Relaxed structures from a DFT study of these cases:
- atomic B on the Al/Ni-terminated NiAl(110) surface; 1.4 B atoms/nm²
- subsurface interstitial B under the Al/Ni-terminated NiAl(110) surface; 1.4 B atoms/nm²
- inward diffusion of B at the Al/Ni-terminated NiAl(110) surface; 1.4 B atoms/nm²
- outward diffusion of B at the Al/Ni-terminated NiAl(110) surface; 1.4 B atoms/nm²
- the transition state for diffusion of B into the Al/Ni-terminated NiAl(110) surface; 1.4 B atoms/nm²

They can include metastable forms, forms that only their symmetry keeps from distorting, and reference structures, such as a clean host or a free molecule. Many lattices were held, and may come from another functional. Learned potentials proposed many of the starting structures, and made any amorphous part.

A slab (36 Al, 1 B and 36 Ni atoms), relaxed in rev-vdW-DF2 with the first 24 atoms held:
73
Lattice="8.6358 0 0 -2.8786 8.1419 0 0 0 23.7" pbc="T T F"
Ni 0 0 5.5
Al 6.237 0.678 5.5
Ni 3.838 1.357 5.5
Al 1.439 2.035 5.5
Ni -0.96 2.714 5.5
Al 5.277 3.392 5.5
Ni 2.879 4.071 5.5
Al 0.48 4.75 5.5
Ni -1.919 5.428 5.5
Al 4.318 6.106 5.5
Ni 1.919 6.785 5.5
Al -0.48 7.463 5.5
Al 4.318 0 7.535
Ni 1.919 0.678 7.535
Al -0.48 1.357 7.535
Ni 5.757 2.035 7.535
Al 3.358 2.714 7.535
Ni 0.959 3.392 7.535
Al -1.439 4.071 7.535
Ni 4.798 4.75 7.535
Al 2.399 5.428 7.535
Ni 0 6.106 7.535
Al -2.399 6.785 7.535
Ni 3.838 7.463 7.535
Al 6.241 0.68 9.557
Ni 3.848 1.351 9.566
Al 1.446 2.022 9.573
Ni -0.953 2.716 9.563
Al 5.277 3.392 9.558
Ni 2.872 4.069 9.563
Al 0.473 4.763 9.573
Ni 6.707 5.434 9.566
Al 4.314 6.105 9.557
Ni 1.919 6.794 9.565
Al -0.48 7.463 9.581
Ni 5.758 8.133 9.565
Al 4.314 0.003 11.627
Al -0.471 1.35 11.593
Ni 5.773 2.033 11.574
Al 3.361 2.701 11.595
Ni 0.96 3.393 11.579
Al -1.441 4.084 11.595
Ni 4.783 4.752 11.573
Al 2.391 5.436 11.593
Ni -0.006 6.136 11.65
Al -2.395 6.783 11.627
Ni 3.838 7.464 11.569
Ni 1.926 0.649 11.65
Ni 0.005 0.018 13.649
Al 6.223 0.673 13.607
Al 1.431 2.062 13.596
Ni 7.658 2.705 13.595
Al 5.278 3.393 13.598
Ni 2.899 4.081 13.595
Al 0.489 4.723 13.596
Al 4.333 6.113 13.606
Ni 1.915 6.767 13.649
Ni 3.82 1.365 13.658
Ni -1.899 5.421 13.658
Al -0.479 7.464 13.781
Ni 5.73 2.038 15.533
Ni 0.96 3.393 15.546
Ni 4.826 4.748 15.533
Ni 3.839 7.464 15.527
Ni 1.809 0.98 15.683
Ni 0.111 5.805 15.683
Al 4.383 0.016 15.788
Al 8.081 1.383 15.78
Al 3.39 2.782 15.788
Al 7.166 4.003 15.788
Al 2.476 5.403 15.779
Al 6.173 6.77 15.788
B -0.479 7.464 16.274

A slab (36 Al, 1 B and 36 Ni atoms), relaxed in rev-vdW-DF2 with the first 24 atoms held:
73
Lattice="8.6358 0 0 -2.8786 8.1419 0 0 0 23.7" pbc="T T F"
Ni 0 0 5.5
Al 6.237 0.678 5.5
Ni 3.838 1.357 5.5
Al 1.439 2.035 5.5
Ni -0.96 2.714 5.5
Al 5.277 3.392 5.5
Ni 2.879 4.071 5.5
Al 0.48 4.75 5.5
Ni -1.919 5.428 5.5
Al 4.318 6.106 5.5
Ni 1.919 6.785 5.5
Al -0.48 7.463 5.5
Al 4.318 0 7.535
Ni 1.919 0.678 7.535
Al -0.48 1.357 7.535
Ni 5.757 2.035 7.535
Al 3.358 2.714 7.535
Ni 0.959 3.392 7.535
Al -1.439 4.071 7.535
Ni 4.798 4.75 7.535
Al 2.399 5.428 7.535
Ni 0 6.106 7.535
Al -2.399 6.785 7.535
Ni 3.838 7.463 7.535
Ni -0.001 0.009 9.571
Al 6.241 0.68 9.573
Ni 3.848 1.364 9.556
Al 1.444 2.035 9.563
Ni -0.953 2.702 9.567
Al 5.283 3.399 9.568
Ni 2.882 4.071 9.562
Al 0.484 4.744 9.568
Ni -1.915 5.437 9.557
Al 4.32 6.106 9.574
Ni 1.921 6.786 9.564
Al -0.477 7.471 9.566
Al 4.33 0.013 11.593
Ni 1.937 0.705 11.603
Al -0.468 1.333 11.643
Ni 5.773 2.053 11.603
Al 3.368 2.72 11.598
Ni 0.961 3.355 11.603
Al -1.43 4.064 11.572
Ni 4.802 4.743 11.618
Al 2.393 5.425 11.597
Ni 0.002 6.115 11.583
Al -2.401 6.802 11.594
Ni 3.847 7.468 11.612
Al 6.231 0.709 13.628
Ni 3.825 1.384 13.618
Ni -0.971 2.747 13.612
Ni 2.861 4.038 13.614
Al 0.497 4.748 13.598
Ni 6.717 5.42 13.57
Al 4.253 6.107 13.62
Ni 1.902 6.814 13.624
Al -0.455 7.478 13.589
Al 1.413 1.975 13.71
Al 5.254 3.444 13.709
Ni 5.747 8.009 13.769
B -1.923 6.6 15.168
Ni 0.02 6.094 15.54
Ni 5.699 2.029 15.568
Ni 0.968 3.465 15.555
Ni 3.663 7.536 15.604
Ni 1.691 0.36 15.674
Al 8.091 1.475 15.749
Al 3.323 2.717 15.736
Al -1.426 4.087 15.749
Ni 5.073 5.247 15.652
Al 2.45 5.423 15.748
Al 4.21 0.042 15.77
Al 5.623 7.259 16.917

A slab (36 Al, 1 B and 36 Ni atoms), relaxed in rev-vdW-DF2 with the first 24 atoms held:
73
Lattice="8.6358 0 0 -2.8786 8.1419 0 0 0 23.7" pbc="T T F"
Ni 0 0 5.5
Al 6.237 0.678 5.5
Ni 3.838 1.357 5.5
Al 1.439 2.035 5.5
Ni -0.96 2.714 5.5
Al 5.277 3.392 5.5
Ni 2.879 4.071 5.5
Al 0.48 4.75 5.5
Ni -1.919 5.428 5.5
Al 4.318 6.106 5.5
Ni 1.919 6.785 5.5
Al -0.48 7.463 5.5
Al 4.318 0 7.535
Ni 1.919 0.678 7.535
Al -0.48 1.357 7.535
Ni 5.757 2.035 7.535
Al 3.358 2.714 7.535
Ni 0.959 3.392 7.535
Al -1.439 4.071 7.535
Ni 4.798 4.75 7.535
Al 2.399 5.428 7.535
Ni 0 6.106 7.535
Al -2.399 6.785 7.535
Ni 3.838 7.463 7.535
Ni 8.621 0.007 9.557
Al 6.223 0.676 9.575
Ni 3.824 1.351 9.565
Al 1.433 2.045 9.559
Ni 7.667 2.705 9.557
Al 5.27 3.378 9.574
Ni 2.883 4.074 9.578
Al 0.478 4.738 9.556
Ni 6.702 5.416 9.554
Al 4.303 6.111 9.577
Ni 1.908 6.779 9.572
Al -0.492 7.458 9.557
Ni 1.878 0.686 11.555
Al 8.142 1.364 11.61
Ni 5.745 2.008 11.631
Al 3.356 2.699 11.615
Ni 0.956 3.398 11.605
Al 7.188 4.054 11.591
Ni 4.778 4.734 11.593
Al 2.392 5.442 11.628
Ni -0.024 6.071 11.556
Al 6.203 6.777 11.577
Ni 3.801 7.484 11.634
Al 1.418 8.135 11.61
Al -0.56 7.428 13.498
Ni 0.016 0.015 13.623
Al 1.477 2.053 13.626
Ni -0.914 2.753 13.648
Al 5.31 3.398 13.635
Ni 2.925 4.078 13.638
Al 0.531 4.778 13.642
Ni -1.892 5.406 13.596
Al 4.355 6.109 13.63
Al 6.283 0.708 13.728
Ni 3.893 1.333 13.706
Ni 1.953 6.867 13.725
B 0.83 7.962 15.022
Ni 2.046 0.732 15.554
Ni 5.928 2.204 15.633
Ni 1.096 3.434 15.58
Ni 4.928 4.779 15.572
Ni 0.185 6.189 15.578
Ni 4.087 7.437 15.613
Al -2.238 6.795 15.747
Al -0.35 1.407 15.758
Al 3.496 2.746 15.803
Al -1.278 4.162 15.792
Al 2.549 5.465 15.796
Al 5.057 0.226 16.66

A slab (36 Al, 1 B and 36 Ni atoms), relaxed in rev-vdW-DF2 with the first 24 atoms held:
73
Lattice="8.6358 0 0 -2.8786 8.1419 0 0 0 23.7" pbc="T T F"
Ni 0 0 5.5
Al 6.237 0.678 5.5
Ni 3.838 1.357 5.5
Al 1.439 2.035 5.5
Ni -0.96 2.714 5.5
Al 5.277 3.392 5.5
Ni 2.879 4.071 5.5
Al 0.48 4.75 5.5
Ni -1.919 5.428 5.5
Al 4.318 6.106 5.5
Ni 1.919 6.785 5.5
Al -0.48 7.463 5.5
Al 4.318 0 7.535
Ni 1.919 0.678 7.535
Al -0.48 1.357 7.535
Ni 5.757 2.035 7.535
Al 3.358 2.714 7.535
Ni 0.959 3.392 7.535
Al -1.439 4.071 7.535
Ni 4.798 4.75 7.535
Al 2.399 5.428 7.535
Ni 0 6.106 7.535
Al -2.399 6.785 7.535
Ni 3.838 7.463 7.535
Ni 0.005 -0.001 9.558
Al 6.241 0.683 9.567
Ni 3.838 1.362 9.56
Al 1.44 2.044 9.568
Ni -0.963 2.725 9.566
Al 5.28 3.391 9.576
Ni 2.884 4.069 9.564
Al 0.485 4.748 9.564
Ni -1.908 5.42 9.569
Al 4.325 6.104 9.57
Ni 1.933 6.785 9.561
Al -0.473 7.462 9.561
Al 4.332 0.003 11.588
Ni 1.925 0.677 11.58
Al -0.48 1.372 11.574
Ni 5.768 2.034 11.616
Al 3.36 2.711 11.607
Ni 0.952 3.416 11.616
Al -1.445 4.09 11.638
Ni 4.802 4.745 11.616
Al 2.402 5.421 11.598
Ni 0.013 6.097 11.588
Al -2.391 6.769 11.59
Ni 3.85 7.47 11.597
Ni 8.624 0.003 13.566
Ni 3.866 1.335 13.625
Al 1.447 2.03 13.613
Ni 7.675 2.682 13.614
Al 5.28 3.377 13.64
Ni 2.849 4.056 13.641
Al 4.275 6.064 13.619
Ni 1.899 6.767 13.604
Al -0.449 7.478 13.581
Al 6.25 0.618 13.695
Al 0.426 4.769 13.695
Ni 6.641 5.517 13.762
B -2.146 7.182 15.125
Ni 1.902 0.659 15.55
Ni 5.729 2.001 15.563
Ni 0.973 3.337 15.556
Ni 4.704 4.619 15.612
Ni -0.304 6.203 15.65
Al -0.471 1.34 15.746
Al 2.343 5.438 15.734
Ni 4.306 7.247 15.652
Al 1.468 8.088 15.741
Al 3.332 2.649 15.788
Al 7.208 3.95 15.754
Al 6.083 6.065 16.916

A slab (36 Al, 1 B and 36 Ni atoms), relaxed in rev-vdW-DF2 with the first 24 atoms held:
73
Lattice="8.6358 0 0 -2.8786 8.1419 0 0 0 23.7" pbc="T T F"
Ni 0 0 5.5
Al 6.237 0.678 5.5
Ni 3.838 1.357 5.5
Al 1.439 2.035 5.5
Ni -0.96 2.714 5.5
Al 5.277 3.392 5.5
Ni 2.879 4.071 5.5
Al 0.48 4.75 5.5
Ni -1.919 5.428 5.5
Al 4.318 6.106 5.5
Ni 1.919 6.785 5.5
Al -0.48 7.463 5.5
Al 4.318 0 7.535
Ni 1.919 0.678 7.535
Al -0.48 1.357 7.535
Ni 5.757 2.035 7.535
Al 3.358 2.714 7.535
Ni 0.959 3.392 7.535
Al -1.439 4.071 7.535
Ni 4.798 4.75 7.535
Al 2.399 5.428 7.535
Ni 0 6.106 7.535
Al -2.399 6.785 7.535
Ni 3.838 7.463 7.535
Ni 3.862 1.372 9.542
Al 1.445 2.003 9.536
Ni 2.917 4.035 9.505
Al 4.348 6.108 9.541
Ni 1.928 6.828 9.516
Al -0.502 7.49 9.539
Ni 8.612 0.005 9.594
Al 6.235 0.704 9.572
Ni -0.931 2.735 9.613
Al 5.31 3.389 9.578
Ni -1.893 5.416 9.628
Al 0.497 4.759 9.655
Al 2.564 5.452 11.411
Al 4.225 0.011 11.594
Ni 1.805 0.646 11.641
Al 3.31 2.666 11.6
Ni 0.961 3.12 11.582
Ni 4.835 4.665 11.611
Ni -0.198 6.322 11.594
Ni 3.748 7.503 11.593
Al 8.033 1.314 11.674
Ni 5.689 2.036 11.658
Al -1.397 4.069 11.744
Al 6.085 6.763 11.671
B 0.835 4.882 12.374
Ni 2.409 4.039 13.545
Ni 1.547 6.509 13.521
Al 5.895 0.525 13.69
Ni 3.523 1.267 13.659
Al 4.949 3.314 13.709
Al 3.999 6 13.665
Ni 5.424 8.034 13.716
Al 1.123 1.92 13.765
Ni 7.314 2.532 13.77
Ni 6.343 5.357 13.753
Al -0.792 7.37 13.765
Al -0.039 4.564 14.205
Ni 5.357 1.886 15.619
Ni 4.37 4.644 15.633
Ni 3.438 7.3 15.613
Ni 1.539 0.553 15.702
Al 2.999 2.604 15.813
Ni 0.596 3.088 15.846
Ni -0.471 6.117 15.837
Al 1.084 8.009 15.814
Al 7.733 1.174 15.891
Al 2.001 5.3 15.867
Al 5.806 6.67 15.886
Al 6.723 3.917 15.965

A slab (36 Al, 1 B and 36 Ni atoms), relaxed in rev-vdW-DF2 with the first 24 atoms held:
73
Lattice="8.6358 0 0 -2.8786 8.1419 0 0 0 23.7" pbc="T T F"
Ni 0 0 5.5
Al 6.237 0.678 5.5
Ni 3.838 1.357 5.5
Al 1.439 2.035 5.5
Ni -0.96 2.714 5.5
Al 5.277 3.392 5.5
Ni 2.879 4.071 5.5
Al 0.48 4.75 5.5
Ni -1.919 5.428 5.5
Al 4.318 6.106 5.5
Ni 1.919 6.785 5.5
Al -0.48 7.463 5.5
Al 4.318 0 7.535
Ni 1.919 0.678 7.535
Al -0.48 1.357 7.535
Ni 5.757 2.035 7.535
Al 3.358 2.714 7.535
Ni 0.959 3.392 7.535
Al -1.439 4.071 7.535
Ni 4.798 4.75 7.535
Al 2.399 5.428 7.535
Ni 0 6.106 7.535
Al -2.399 6.785 7.535
Ni 3.838 7.463 7.535
Ni 2.867 4.002 9.504
Al 0.421 4.727 9.522
Ni 1.866 6.83 9.508
Al 6.236 0.649 9.63
Ni 3.835 1.356 9.569
Al 1.417 2.016 9.554
Ni 7.631 2.683 9.587
Al 5.264 3.412 9.621
Ni 6.676 5.447 9.575
Al 4.3 6.108 9.625
Al -0.501 7.47 9.56
Ni 5.746 8.122 9.565
Al 2.275 5.376 11.318
Ni 0.919 3.352 11.544
Ni -0.043 6.111 11.545
Al 4.343 0.023 11.61
Ni 1.924 0.69 11.575
Al 8.161 1.321 11.621
Al 3.395 2.715 11.602
Al -1.442 4.093 11.605
Ni 5.793 2.052 11.65
Al -2.383 6.8 11.654
Ni 4.693 4.835 11.825
Ni 3.815 7.309 11.896
B 3.042 5.693 13.204
Al 1.646 2.097 13.639
Ni -0.684 2.838 13.643
Al 0.857 4.874 13.616
Al -0.346 7.55 13.634
Ni 0.215 0.171 13.694
Ni 4.055 1.446 13.677
Ni -1.553 5.422 13.677
Al 6.482 0.837 13.764
Al 5.578 3.443 13.755
Ni 3.245 3.877 13.775
Ni 2.017 7.194 13.797
Al 4.872 6.243 13.989
Ni 2.212 0.777 15.611
Ni 1.31 3.501 15.572
Ni 0.321 6.249 15.573
Ni 6.095 2.166 15.734
Al 2.74 5.555 15.707
Ni 4.146 7.692 15.747
Al -1.043 4.185 15.848
Ni 5.201 4.741 15.777
Al -0.14 1.51 15.857
Al 3.667 2.772 15.939
Al -2.042 6.901 15.922
Al 4.6 0.163 15.953

A slab (36 Al, 1 B and 36 Ni atoms), relaxed in rev-vdW-DF2 with the first 24 atoms held:
73
Lattice="8.6358 0 0 -2.8786 8.1419 0 0 0 23.7" pbc="T T F"
Ni 0 0 5.5
Al 6.237 0.678 5.5
Ni 3.838 1.357 5.5
Al 1.439 2.035 5.5
Ni -0.96 2.714 5.5
Al 5.277 3.392 5.5
Ni 2.879 4.071 5.5
Al 0.48 4.75 5.5
Ni -1.919 5.428 5.5
Al 4.318 6.106 5.5
Ni 1.919 6.785 5.5
Al -0.48 7.463 5.5
Al 4.318 0 7.535
Ni 1.919 0.678 7.535
Al -0.48 1.357 7.535
Ni 5.757 2.035 7.535
Al 3.358 2.714 7.535
Ni 0.959 3.392 7.535
Al -1.439 4.071 7.535
Ni 4.798 4.75 7.535
Al 2.399 5.428 7.535
Ni 0 6.106 7.535
Al -2.399 6.785 7.535
Ni 3.838 7.463 7.535
Al 1.44 1.975 9.508
Ni 7.648 2.711 9.548
Al 0.451 4.799 9.511
Ni 6.687 5.442 9.549
Al 6.22 0.672 9.581
Ni 3.822 1.352 9.6
Al 5.251 3.393 9.587
Ni 2.85 4.059 9.596
Al 4.289 6.083 9.593
Ni 1.908 6.782 9.618
Al -0.486 7.464 9.577
Ni 5.728 8.099 9.563
Ni 0.803 3.332 11.306
Al 4.328 0.019 11.648
Ni 1.918 0.668 11.611
Al 8.149 1.312 11.591
Ni 5.757 2.044 11.631
Al 7.176 4.106 11.589
Ni 0.005 6.133 11.611
Al -2.39 6.785 11.596
Ni 3.819 7.442 11.639
Al 3.341 2.717 11.671
Ni 4.783 4.734 11.655
Al 2.387 5.397 11.697
B 1.646 3.618 12.941
Ni -0.576 2.836 13.553
Ni -1.848 5.517 13.614
Ni -2.764 8.112 13.629
Al 6.431 0.776 13.69
Ni 4.05 1.403 13.707
Al 5.542 3.41 13.695
Al 4.422 6.151 13.699
Ni 2.069 6.931 13.693
Al -0.348 7.51 13.718
Al 0.469 5.069 13.839
Al 1.64 1.768 13.869
Ni 3.214 4.067 13.873
Ni 1.181 3.473 15.493
Ni 5.007 4.771 15.625
Ni 4.025 7.543 15.614
Ni 5.958 2.104 15.656
Ni 2.156 0.627 15.809
Al -0.291 1.431 15.809
Al -1.231 4.125 15.822
Ni 0.175 6.274 15.783
Al 4.553 0.078 15.892
Al 3.558 2.733 15.93
Al 2.595 5.512 15.863
Al -2.256 6.816 15.862

A slab (36 Al, 1 B and 36 Ni atoms), relaxed in rev-vdW-DF2 with the first 24 atoms held:
73
Lattice="8.6358 0 0 -2.8786 8.1419 0 0 0 23.7" pbc="T T F"
Ni 0 0 5.5
Al 6.237 0.678 5.5
Ni 3.838 1.357 5.5
Al 1.439 2.035 5.5
Ni -0.96 2.714 5.5
Al 5.277 3.392 5.5
Ni 2.879 4.071 5.5
Al 0.48 4.75 5.5
Ni -1.919 5.428 5.5
Al 4.318 6.106 5.5
Ni 1.919 6.785 5.5
Al -0.48 7.463 5.5
Al 4.318 0 7.535
Ni 1.919 0.678 7.535
Al -0.48 1.357 7.535
Ni 5.757 2.035 7.535
Al 3.358 2.714 7.535
Ni 0.959 3.392 7.535
Al -1.439 4.071 7.535
Ni 4.798 4.75 7.535
Al 2.399 5.428 7.535
Ni 0 6.106 7.535
Al -2.399 6.785 7.535
Ni 3.838 7.463 7.535
Ni 0.003 0 9.563
Al 6.24 0.673 9.567
Ni 3.841 1.366 9.556
Al 1.441 2.035 9.573
Ni -0.959 2.715 9.563
Al 5.279 3.4 9.566
Ni 2.877 4.079 9.57
Al 0.483 4.75 9.572
Ni -1.911 5.434 9.555
Al 4.321 6.105 9.564
Ni 1.924 6.772 9.568
Al -0.476 7.469 9.567
Ni 1.92 0.671 11.616
Al 8.148 1.353 11.598
Ni 5.758 2.042 11.585
Al 3.355 2.73 11.593
Ni 0.967 3.397 11.611
Al -1.428 4.083 11.593
Ni 4.814 4.775 11.605
Al 2.41 5.403 11.644
Ni 0.014 6.122 11.6
Al -2.391 6.789 11.598
Ni 3.838 7.427 11.604
Al 1.447 8.135 11.573
Al 6.251 0.676 13.604
Ni 3.833 1.347 13.568
Al 1.372 2.036 13.618
Ni 7.656 2.743 13.625
Al 5.298 3.404 13.591
Al 0.471 4.779 13.626
Ni 6.702 5.455 13.619
Ni 1.905 6.816 13.615
Ni 5.739 8.106 13.614
Al 4.29 6.045 13.713
Al -0.506 7.512 13.705
Ni 2.865 3.94 13.764
B 3.836 2.516 15.174
Ni 5.782 2.022 15.542
Ni 2.187 1.161 15.647
Ni 0.776 3.463 15.601
Ni -0.063 6.101 15.566
Ni 3.844 7.533 15.558
Ni 4.559 4.417 15.678
Al 2.327 5.541 15.748
Al 6.202 6.791 15.74
Al 4.331 0.019 15.75
Al -0.43 1.348 15.751
Al 7.082 4.116 15.772
Al 2.729 3.176 16.912

A slab (36 Al, 1 B and 36 Ni atoms), relaxed in rev-vdW-DF2 with the first 24 atoms held:
73
Lattice="8.6358 0 0 -2.8786 8.1419 0 0 0 23.7" pbc="T T F"
Ni 0 0 5.5
Al 6.237 0.678 5.5
Ni 3.838 1.357 5.5
Al 1.439 2.035 5.5
Ni -0.96 2.714 5.5
Al 5.277 3.392 5.5
Ni 2.879 4.071 5.5
Al 0.48 4.75 5.5
Ni -1.919 5.428 5.5
Al 4.318 6.106 5.5
Ni 1.919 6.785 5.5
Al -0.48 7.463 5.5
Al 4.318 0 7.535
Ni 1.919 0.678 7.535
Al -0.48 1.357 7.535
Ni 5.757 2.035 7.535
Al 3.358 2.714 7.535
Ni 0.959 3.392 7.535
Al -1.439 4.071 7.535
Ni 4.798 4.75 7.535
Al 2.399 5.428 7.535
Ni 0 6.106 7.535
Al -2.399 6.785 7.535
Ni 3.838 7.463 7.535
Ni 0.003 0.003 9.578
Al 6.233 0.666 9.556
Ni 3.822 1.345 9.554
Al 1.424 2.04 9.577
Ni 7.664 2.707 9.571
Al 5.264 3.386 9.557
Ni 2.862 4.078 9.558
Al 0.463 4.746 9.575
Ni 6.701 5.422 9.565
Al 4.31 6.115 9.559
Ni 1.908 6.775 9.557
Al -0.489 7.449 9.575
Ni 1.899 0.663 11.595
Al 8.147 1.369 11.626
Ni 5.731 1.997 11.555
Al 3.323 2.705 11.577
Ni 0.921 3.411 11.633
Al 7.172 4.063 11.608
Ni 4.754 4.758 11.556
Al 2.382 5.433 11.609
Ni -0.016 6.078 11.632
Al 6.232 6.771 11.615
Ni 3.831 7.467 11.606
Al 1.428 8.122 11.591
Al 5.193 3.356 13.498
Ni 0.042 0.007 13.639
Al 6.283 0.703 13.641
Ni 3.861 1.334 13.596
Al 1.472 2.037 13.633
Ni 2.889 4.085 13.623
Al 4.353 6.122 13.628
Ni 1.96 6.819 13.647
Al -0.451 7.468 13.637
Ni -0.929 2.788 13.72
Al 0.519 4.776 13.728
Ni -1.869 5.404 13.703
B 6.593 3.889 15.017
Ni 2.042 0.708 15.574
Ni 5.932 2.118 15.575
Ni 1.196 3.366 15.617
Ni 4.927 4.796 15.555
Ni 0.166 6.27 15.635
Ni 3.969 7.502 15.58
Al 3.51 2.723 15.747
Al 4.472 0.089 15.788
Al -0.339 1.394 15.8
Al 2.527 5.475 15.758
Al -2.268 6.816 15.804
Al -0.713 4.302 16.673

A slab (36 Al, 1 B and 36 Ni atoms), relaxed in rev-vdW-DF2 with the first 24 atoms held:
73
Lattice="8.6358 0 0 -2.8786 8.1419 0 0 0 23.7" pbc="T T F"
Ni 0 0 5.5
Al 6.237 0.678 5.5
Ni 3.838 1.357 5.5
Al 1.439 2.035 5.5
Ni -0.96 2.714 5.5
Al 5.277 3.392 5.5
Ni 2.879 4.071 5.5
Al 0.48 4.75 5.5
Ni -1.919 5.428 5.5
Al 4.318 6.106 5.5
Ni 1.919 6.785 5.5
Al -0.48 7.463 5.5
Al 4.318 0 7.535
Ni 1.919 0.678 7.535
Al -0.48 1.357 7.535
Ni 5.757 2.035 7.535
Al 3.358 2.714 7.535
Ni 0.959 3.392 7.535
Al -1.439 4.071 7.535
Ni 4.798 4.75 7.535
Al 2.399 5.428 7.535
Ni 0 6.106 7.535
Al -2.399 6.785 7.535
Ni 3.838 7.463 7.535
Ni 0.017 0.008 9.567
Al 6.252 0.682 9.573
Ni 3.854 1.35 9.556
Al 1.453 2.042 9.555
Ni -0.947 2.72 9.574
Al 5.295 3.388 9.576
Ni 2.895 4.083 9.553
Al 0.483 4.761 9.557
Ni 6.715 5.425 9.58
Al 4.327 6.122 9.573
Ni 1.928 6.794 9.555
Al -0.472 7.455 9.561
Ni 1.963 0.679 11.556
Al -0.456 1.365 11.614
Ni 5.797 2.013 11.633
Al 3.396 2.725 11.576
Ni 0.989 3.427 11.556
Al -1.428 4.055 11.632
Ni 4.822 4.768 11.589
Al 2.411 5.447 11.588
Ni 0.007 6.099 11.609
Al -2.393 6.804 11.617
Ni 3.853 7.495 11.627
Al 1.455 8.136 11.61
Al 1.52 2.072 13.504
Ni 3.824 1.351 13.621
Al 5.249 3.397 13.623
Ni 2.857 4.094 13.591
Al 0.431 4.72 13.643
Ni 6.676 5.428 13.635
Al 4.292 6.103 13.627
Ni 1.878 6.742 13.645
Al -0.51 7.45 13.622
Ni 8.582 0.031 13.715
Al 6.188 0.648 13.73
Ni 7.651 2.621 13.737
B 0.151 1.534 15.046
Ni 1.82 0.618 15.552
Ni 5.498 2.084 15.606
Ni 0.779 3.32 15.583
Ni 4.671 4.725 15.568
Ni -0.132 6.072 15.579
Ni 3.674 7.277 15.626
Al 3.195 2.712 15.748
Al 7.051 4.039 15.791
Al 2.239 5.337 15.795
Al 6.106 6.76 15.802
Al 1.327 8.095 15.758
Al 7.387 1.127 16.637

A slab (36 Al, 1 B and 36 Ni atoms), relaxed in rev-vdW-DF2 with the first 24 atoms held:
73
Lattice="8.6358 0 0 -2.8786 8.1419 0 0 0 23.7" pbc="T T F"
Ni 0 0 5.5
Al 6.237 0.678 5.5
Ni 3.838 1.357 5.5
Al 1.439 2.035 5.5
Ni -0.96 2.714 5.5
Al 5.277 3.392 5.5
Ni 2.879 4.071 5.5
Al 0.48 4.75 5.5
Ni -1.919 5.428 5.5
Al 4.318 6.106 5.5
Ni 1.919 6.785 5.5
Al -0.48 7.463 5.5
Al 4.318 0 7.535
Ni 1.919 0.678 7.535
Al -0.48 1.357 7.535
Ni 5.757 2.035 7.535
Al 3.358 2.714 7.535
Ni 0.959 3.392 7.535
Al -1.439 4.071 7.535
Ni 4.798 4.75 7.535
Al 2.399 5.428 7.535
Ni 0 6.106 7.535
Al -2.399 6.785 7.535
Ni 3.838 7.463 7.535
Ni 8.626 0.007 9.567
Al 6.233 0.677 9.556
Ni 3.837 1.366 9.565
Al 1.439 2.036 9.581
Ni 7.677 2.705 9.565
Al 5.281 3.394 9.557
Ni 2.889 4.064 9.567
Al 0.487 4.735 9.573
Ni -1.912 5.43 9.563
Al 4.318 6.107 9.558
Ni 1.912 6.783 9.563
Al -0.488 7.477 9.573
Al 4.31 0.008 11.593
Al -0.476 1.355 11.628
Ni 5.757 2.035 11.57
Al 3.355 2.716 11.628
Al -1.431 4.064 11.592
Ni 4.813 4.747 11.574
Al 2.402 5.415 11.595
Ni 0 6.106 11.577
Al -2.401 6.799 11.595
Ni 3.822 7.467 11.573
Ni 1.912 0.709 11.651
Ni 0.966 3.363 11.65
Al 6.254 0.686 13.61
Al 5.262 3.386 13.608
Al 0.472 4.778 13.595
Ni 6.698 5.418 13.594
Al 4.319 6.107 13.598
Ni 1.94 6.795 13.595
Al -0.47 7.435 13.595
Ni 3.835 1.337 13.651
Ni -0.954 2.736 13.65
Ni 2.859 4.08 13.659
Ni -2.857 8.133 13.66
Al 1.44 2.036 13.78
Ni 5.758 2.039 15.53
Ni 4.771 4.753 15.535
Ni 0.002 6.107 15.546
Ni 3.87 7.459 15.535
Ni 2.037 0.378 15.68
Ni 0.849 3.693 15.68
Al 8.091 1.343 15.788
Al 3.423 2.729 15.788
Al 7.122 4.099 15.781
Al 2.431 5.495 15.789
Al 6.21 6.717 15.789
Al 1.52 8.117 15.781
B 1.44 2.034 16.269

A slab (36 Al, 1 B and 36 Ni atoms), relaxed in rev-vdW-DF2 with the first 24 atoms held:
73
Lattice="8.6358 0 0 -2.8786 8.1419 0 0 0 23.7" pbc="T T F"
Ni 0 0 5.5
Al 6.237 0.678 5.5
Ni 3.838 1.357 5.5
Al 1.439 2.035 5.5
Ni -0.96 2.714 5.5
Al 5.277 3.392 5.5
Ni 2.879 4.071 5.5
Al 0.48 4.75 5.5
Ni -1.919 5.428 5.5
Al 4.318 6.106 5.5
Ni 1.919 6.785 5.5
Al -0.48 7.463 5.5
Al 4.318 0 7.535
Ni 1.919 0.678 7.535
Al -0.48 1.357 7.535
Ni 5.757 2.035 7.535
Al 3.358 2.714 7.535
Ni 0.959 3.392 7.535
Al -1.439 4.071 7.535
Ni 4.798 4.75 7.535
Al 2.399 5.428 7.535
Ni 0 6.106 7.535
Al -2.399 6.785 7.535
Ni 3.838 7.463 7.535
Ni 2.874 4.009 9.5
Al 0.424 4.729 9.526
Ni 1.871 6.826 9.522
Al 6.238 0.648 9.634
Ni 3.838 1.354 9.568
Al 1.421 2.024 9.553
Ni 7.634 2.683 9.585
Al 5.266 3.411 9.612
Ni 6.674 5.448 9.574
Al 4.3 6.118 9.626
Al -0.496 7.469 9.557
Ni 5.758 8.132 9.553
Al 2.291 5.36 11.334
Ni -0.044 6.116 11.54
Al 4.34 0.025 11.62
Ni 1.914 0.691 11.567
Al 8.151 1.321 11.618
Ni 5.787 2.063 11.648
Al 3.392 2.708 11.591
Ni 0.924 3.355 11.553
Al -1.435 4.094 11.603
Al -2.393 6.807 11.646
Ni 4.733 4.812 11.781
Ni 3.789 7.275 11.937
B 2.966 5.738 13.255
Al 1.629 2.099 13.638
Ni -0.698 2.845 13.647
Al 0.825 4.892 13.623
Al -0.373 7.559 13.629
Ni 0.19 0.169 13.689
Ni 4.036 1.472 13.677
Ni 3.218 3.906 13.722
Ni -1.573 5.431 13.664
Al 6.467 0.854 13.762
Al 5.558 3.454 13.751
Ni 1.98 7.243 13.848
Al 4.848 6.233 13.973
Ni 2.195 0.781 15.607
Ni 1.285 3.509 15.562
Ni 0.293 6.274 15.583
Ni 6.073 2.182 15.733
Al 2.714 5.561 15.712
Ni 4.119 7.697 15.737
Al -1.064 4.199 15.844
Ni 5.178 4.756 15.772
Al -0.164 1.514 15.853
Al 3.638 2.794 15.906
Al -2.073 6.914 15.915
Al 4.579 0.19 16.001
